Relaxed structures: Ta2Ni2GeSi

Films of Ta2Ni2GeSi with (010) faces were cut to different thicknesses. Each has the bulk's composition, and bare surfaces. Indices refer to the conventional cell of the ordered crystal (Pmc21). The in-plane lattice was held at the bulk's, and all atoms relaxed.

The (010) surface of Ta2Ni2GeSi (Pmc21), 7.1 Å film, relaxed in r2SCAN:
12
Lattice="6.2243 0 0 0 3.7038 0 0 0 19.0063" pbc="T T F"
Ge 4.848 0 6.565
Ta 2.86 1.852 6.721
Ni 0.801 0 7.42
Ni 5.209 1.852 8.162
Si 1.246 1.852 8.683
Ta 3.175 0 8.85
Ta 0.062 0 10.156
Si 4.359 1.852 10.323
Ni 2.097 1.852 10.844
Ni 3.913 0 11.587
Ta 5.972 1.852 12.286
Ge 1.736 0 12.441

The (010) surface of Ta2Ni2GeSi (Pmc21), 7.1 Å film, relaxed in PBEsol:
12
Lattice="6.1914 0 0 0 3.7024 0 0 0 19.0063" pbc="T T F"
Ge 4.823 0 6.572
Ta 2.84 1.851 6.737
Ni 0.81 0 7.42
Ni 5.174 1.851 8.16
Si 1.236 1.851 8.693
Ta 3.16 0 8.853
Ta 0.064 0 10.153
Si 4.332 1.851 10.313
Ni 2.079 1.851 10.846
Ni 3.906 0 11.586
Ta 5.936 1.851 12.27
Ge 1.728 0 12.434

The (010) surface of Ta2Ni2GeSi (Pmc21), 14.1 Å film, relaxed in r2SCAN:
24
Lattice="6.2243 0 0 0 3.7038 0 0 0 26.067" pbc="T T F"
Ge 4.841 0 6.543
Ta 2.853 1.852 6.68
Ni 0.821 0 7.356
Ni 5.207 1.852 8.158
Si 1.255 1.852 8.621
Ta 3.203 0 8.832
Ta 0.008 0 10.009
Si 4.387 1.852 10.38
Ni 2.095 1.852 10.747
Ni 3.978 0 11.667
Ge 1.643 0 12.119
Ta 5.988 1.852 12.471
Ta 2.876 1.852 13.596
Ge 4.755 0 13.948
Ni 0.866 0 14.4
Ni 5.207 1.852 15.32
Si 1.275 1.852 15.687
Ta 3.12 0 16.058
Ta 0.091 0 17.235
Si 4.367 1.852 17.446
Ni 2.095 1.852 17.909
Ni 3.933 0 18.711
Ta 5.965 1.852 19.387
Ge 1.728 0 19.524

The (010) surface of Ta2Ni2GeSi (Pmc21), 14.1 Å film, relaxed in PBEsol:
24
Lattice="6.1914 0 0 0 3.7024 0 0 0 26.067" pbc="T T F"
Ge 4.819 0 6.563
Ta 2.84 1.851 6.709
Ni 0.827 0 7.375
Ni 5.17 1.851 8.172
Si 1.246 1.851 8.641
Ta 3.189 0 8.85
Ta 0.007 0 10.016
Si 4.367 1.851 10.39
Ni 2.08 1.851 10.762
Ni 3.959 0 11.673
Ge 1.629 0 12.122
Ta 5.956 1.851 12.48
Ta 2.86 1.851 13.587
Ge 4.725 0 13.945
Ni 0.863 0 14.394
Ni 5.176 1.851 15.305
Si 1.271 1.851 15.677
Ta 3.102 0 16.051
Ta 0.093 0 17.217
Si 4.341 1.851 17.426
Ni 2.075 1.851 17.895
Ni 3.923 0 18.692
Ta 5.935 1.851 19.358
Ge 1.723 0 19.504

The (010) surface of Ta2Ni2GeSi (Pmc21), 21.2 Å film, relaxed in r2SCAN:
36
Lattice="6.2243 0 0 0 3.7038 0 0 0 33.1278" pbc="T T F"
Ge 4.849 0 6.529
Ta 2.861 1.852 6.663
Ni 0.832 0 7.337
Ni 5.212 1.852 8.147
Si 1.262 1.852 8.603
Ta 3.21 0 8.821
Ta 0.015 0 9.989
Si 4.396 1.852 10.369
Ni 2.102 1.852 10.729
Ni 3.99 0 11.656
Ge 1.652 0 12.091
Ta 5.993 1.852 12.464
Ta 2.895 1.852 13.567
Ge 4.768 0 13.955
Ni 0.889 0 14.346
Ni 5.149 1.852 15.343
Si 1.242 1.852 15.61
Ta 3.1 0 16.045
Ta 6.212 0 17.082
Si 4.354 1.852 17.518
Ni 2.037 1.852 17.785
Ni 4.002 0 18.782
Ge 1.656 0 19.173
Ta 6.007 1.852 19.561
Ta 2.881 1.852 20.664
Ge 4.764 0 21.037
Ni 0.878 0 21.472
Ni 5.214 1.852 22.399
Si 1.284 1.852 22.758
Ta 3.127 0 23.139
Ta 0.098 0 24.307
Si 4.374 1.852 24.525
Ni 2.1 1.852 24.981
Ni 3.944 0 25.791
Ta 5.973 1.852 26.465
Ge 1.737 0 26.599

The (010) surface of Ta2Ni2GeSi (Pmc21), 21.2 Å film, relaxed in PBEsol:
36
Lattice="6.1914 0 0 0 3.7024 0 0 0 33.1278" pbc="T T F"
Ge 4.828 0 6.563
Ta 2.85 1.851 6.705
Ni 0.837 0 7.368
Ni 5.175 1.851 8.174
Si 1.252 1.851 8.635
Ta 3.195 0 8.852
Ta 0.014 0 10.01
Si 4.375 1.851 10.393
Ni 2.087 1.851 10.755
Ni 3.972 0 11.677
Ge 1.639 0 12.106
Ta 5.962 1.851 12.486
Ta 2.879 1.851 13.571
Ge 4.738 0 13.965
Ni 0.887 0 14.354
Ni 5.118 1.851 15.341
Si 1.239 1.851 15.614
Ta 3.085 0 16.052
Ta 6.18 0 17.076
Si 4.335 1.851 17.514
Ni 2.022 1.851 17.787
Ni 3.982 0 18.773
Ge 1.642 0 19.163
Ta 5.975 1.851 19.557
Ta 2.866 1.851 20.641
Ge 4.735 0 21.022
Ni 0.877 0 21.451
Ni 5.182 1.851 22.372
Si 1.279 1.851 22.735
Ta 3.11 0 23.118
Ta 0.099 0 24.276
Si 4.348 1.851 24.493
Ni 2.079 1.851 24.953
Ni 3.933 0 25.759
Ta 5.945 1.851 26.422
Ge 1.732 0 26.565
